Relaxed structures: Cmcm YGe(111) on P63/mmc Ru(0001)

3 cells of YGe(111) on 16 of Ru(0001), with [3-1-2] along [10-10]; the film is strained by +3.4% and +1.1% in the plane and −0.6% along its normal. The learned potential PET-MAD placed the film on the substrate, for up to three pairs of terminations. DFT then relaxed up to 6 Å on each side of the interface, with the rest of the substrate held and the rest of the film rigid, and the same atoms of each slab alone.

The interface (30 Ge, 96 Ru and 30 Y atoms), relaxed in r2SCAN+rVV10:
156
Lattice="-8.0975 4.6751 0 -9.4471 -7.0126 0 0 0 38.4" pbc="T T F"
Ru -9.446 -5.455 6.876
Ru -13.495 -3.118 6.876
Ru -10.796 -3.118 6.876
Ru -8.097 -3.118 6.876
Ru -5.397 -3.118 6.876
Ru -14.845 -0.78 6.876
Ru -12.145 -0.78 6.876
Ru -9.446 -0.78 6.876
Ru -6.747 -0.78 6.876
Ru -4.048 -0.78 6.876
Ru -1.349 -0.78 6.876
Ru -10.796 1.557 6.876
Ru -8.097 1.557 6.876
Ru -5.397 1.557 6.876
Ru -2.698 1.557 6.876
Ru -6.747 3.895 6.876
Ru -12.146 -3.896 8.929
Ru -9.447 -3.896 8.929
Ru -6.748 -3.896 8.929
Ru -16.195 -1.558 8.929
Ru -13.496 -1.558 8.929
Ru -10.796 -1.558 8.929
Ru -8.097 -1.558 8.929
Ru -5.398 -1.558 8.929
Ru -2.699 -1.558 8.929
Ru -12.146 0.78 8.929
Ru -9.447 0.779 8.929
Ru -6.748 0.78 8.929
Ru -4.049 0.78 8.929
Ru -1.349 0.78 8.929
Ru -8.097 3.117 8.929
Ru -5.398 3.117 8.929
Ru -9.448 -5.455 11.08
Ru -13.496 -3.118 11.08
Ru -10.797 -3.118 11.08
Ru -8.098 -3.118 11.08
Ru -5.399 -3.118 11.08
Ru -14.846 -0.78 11.08
Ru -12.147 -0.78 11.08
Ru -9.448 -0.78 11.08
Ru -6.749 -0.78 11.08
Ru -4.049 -0.78 11.08
Ru -1.35 -0.78 11.08
Ru -10.797 1.557 11.08
Ru -8.098 1.557 11.08
Ru -5.399 1.557 11.08
Ru -2.7 1.557 11.08
Ru -6.749 3.895 11.08
Ru -10.793 -6.231 13.227
Ru -12.147 -3.886 13.2
Ru -9.447 -3.893 13.232
Ru -6.746 -3.889 13.231
Ru -16.201 -1.559 13.232
Ru -8.091 -1.551 13.242
Ru -5.397 -1.562 13.24
Ru -2.704 -1.57 13.238
Ru -13.497 -1.545 13.229
Ru -10.792 -1.549 13.227
Ru -12.148 0.785 13.248
Ru -9.45 0.775 13.232
Ru -6.748 0.785 13.237
Ru -4.063 0.767 13.219
Ru -8.099 3.12 13.232
Ru -5.412 3.115 13.227
Ru -9.45 -5.447 15.341
Ru -13.527 -3.111 15.303
Ru -10.8 -3.111 15.313
Ru -8.108 -3.112 15.343
Ru -14.861 -0.78 15.336
Ru -1.369 -0.779 15.341
Ru -5.387 1.567 15.34
Ru -2.723 1.568 15.287
Ru -16.193 -3.108 15.352
Ru -5.39 -3.127 15.381
Ru -12.143 -0.786 15.354
Ru -9.433 -0.792 15.364
Ru -6.736 -0.775 15.357
Ru -4.028 -0.789 15.367
Ru -10.794 1.54 15.363
Ru -8.093 1.56 15.362
Ru -12.193 -3.876 17.293
Ru -6.814 -3.932 17.391
Ru -13.533 -1.584 17.418
Ru -10.778 -1.619 17.442
Ru -5.37 -1.541 17.447
Ru -6.711 0.781 17.419
Ru -1.401 0.791 17.378
Ru -8.115 3.192 17.392
Ru -14.84 -3.896 17.478
Ru -9.461 -3.87 17.459
Ru -8.038 -1.573 17.454
Ru -2.659 -1.609 17.456
Ru -16.207 -1.545 17.477
Ru -12.113 0.737 17.497
Ru -9.437 0.746 17.453
Ru -4.002 0.798 17.452
Ge -12.178 -1.209 19.495
Ge -6.512 -0.602 19.497
Ge -0.366 0.169 19.497
Ge -8.347 -4.488 19.642
Ge -10.703 1.191 19.63
Ge -4.855 1.803 19.648
Y -11.453 -4.254 19.799
Y -5.665 -3.351 19.828
Y -7.939 1.956 19.834
Y -14.926 -2.329 20.117
Y -9.253 -1.549 20.122
Y -3.342 -0.645 20.119
Y -9.915 -6.573 22.41
Ge -10.499 -3.575 22.365
Ge -4.66 -2.78 22.387
Y -12.17 -1.105 22.426
Y -6.339 -0.324 22.409
Ge -6.906 2.655 22.383
Y -13.303 -4.735 22.917
Y -7.456 -3.963 22.915
Y -9.703 1.515 22.939
Ge -14.902 -2.197 23.125
Ge -9.062 -1.411 23.125
Ge -3.209 -0.622 23.123
Ge -8.613 -6.149 25.041
Ge -10.862 -0.695 25.041
Ge -5.014 0.084 25.041
Y -10.28 -3.642 25.199
Y -4.432 -2.862 25.199
Y -6.681 2.592 25.199
Y -13.57 -1.861 25.805
Y -7.722 -1.082 25.805
Y -1.874 -0.303 25.805
Ge -12.984 -4.81 25.962
Ge -7.136 -4.031 25.962
Ge -9.385 1.423 25.962
Ge -8.924 -3.335 27.832
Ge -11.173 2.119 27.832
Ge -5.325 2.898 27.832
Y -16.41 -1.592 27.988
Y -10.562 -0.812 27.988
Y -4.714 -0.033 27.988
Y -11.619 -4.473 28.572
Y -5.771 -3.694 28.572
Y -8.02 1.76 28.572
Ge -13.292 -1.967 28.705
Ge -7.444 -1.188 28.705
Ge -1.596 -0.408 28.705
Y -8.663 -3.486 30.745
Ge -14.994 -1.248 30.744
Ge -9.146 -0.468 30.744
Ge -3.298 0.311 30.744
Y -10.912 1.969 30.745
Y -5.064 2.748 30.745
Y -12.022 -1.607 31.267
Y -6.174 -0.827 31.267
Y -0.326 -0.048 31.267
Ge -11.458 -4.495 31.531
Ge -5.61 -3.716 31.531
Ge -7.859 1.738 31.531

The strained slab of Cmcm YGe(111) alone (30 Ge and 30 Y atoms), relaxed in r2SCAN+rVV10:
60
Lattice="-8.0975 4.6751 0 -9.4471 -7.0126 0 0 0 25.6" pbc="T T F"
Ge -10.098 -6.451 6.77
Ge -12.348 -0.997 6.77
Ge -6.5 -0.218 6.77
Y -11.805 -3.932 7.04
Y -5.958 -3.153 7.04
Y -8.207 2.301 7.04
Ge -8.836 -4.275 7.525
Ge -11.085 1.179 7.525
Ge -5.237 1.958 7.525
Y -15.174 -2.049 7.573
Y -9.325 -1.27 7.573
Y -3.477 -0.491 7.573
Ge -10.579 -3.562 9.616
Ge -4.731 -2.783 9.616
Ge -6.981 2.671 9.616
Y -9.977 -6.508 9.719
Y -12.226 -1.053 9.719
Y -6.378 -0.274 9.719
Y -13.285 -4.72 10.303
Y -7.436 -3.941 10.303
Y -9.686 1.513 10.303
Ge -14.906 -2.202 10.467
Ge -9.058 -1.423 10.467
Ge -3.21 -0.644 10.467
Ge -8.591 -6.173 12.34
Ge -10.84 -0.719 12.34
Ge -4.992 0.06 12.34
Y -10.258 -3.666 12.499
Y -4.41 -2.886 12.499
Y -6.659 2.568 12.499
Y -13.548 -1.885 13.104
Y -7.7 -1.106 13.104
Y -1.852 -0.327 13.104
Ge -12.962 -4.834 13.261
Ge -7.114 -4.055 13.261
Ge -9.363 1.399 13.261
Ge -8.902 -3.359 15.132
Ge -11.151 2.095 15.132
Ge -5.303 2.874 15.132
Y -16.388 -1.616 15.288
Y -10.54 -0.837 15.288
Y -4.692 -0.057 15.288
Y -11.597 -4.498 15.871
Y -5.749 -3.718 15.871
Y -7.998 1.736 15.871
Ge -13.27 -1.991 16.005
Ge -7.422 -1.212 16.005
Ge -1.574 -0.432 16.005
Y -8.641 -3.51 18.045
Ge -14.972 -1.272 18.043
Ge -9.124 -0.492 18.043
Ge -3.276 0.287 18.043
Y -10.89 1.944 18.045
Y -5.042 2.724 18.045
Y -12 -1.631 18.567
Y -6.152 -0.852 18.567
Y -0.304 -0.072 18.567
Ge -11.436 -4.52 18.831
Ge -5.588 -3.74 18.831
Ge -7.837 1.714 18.831
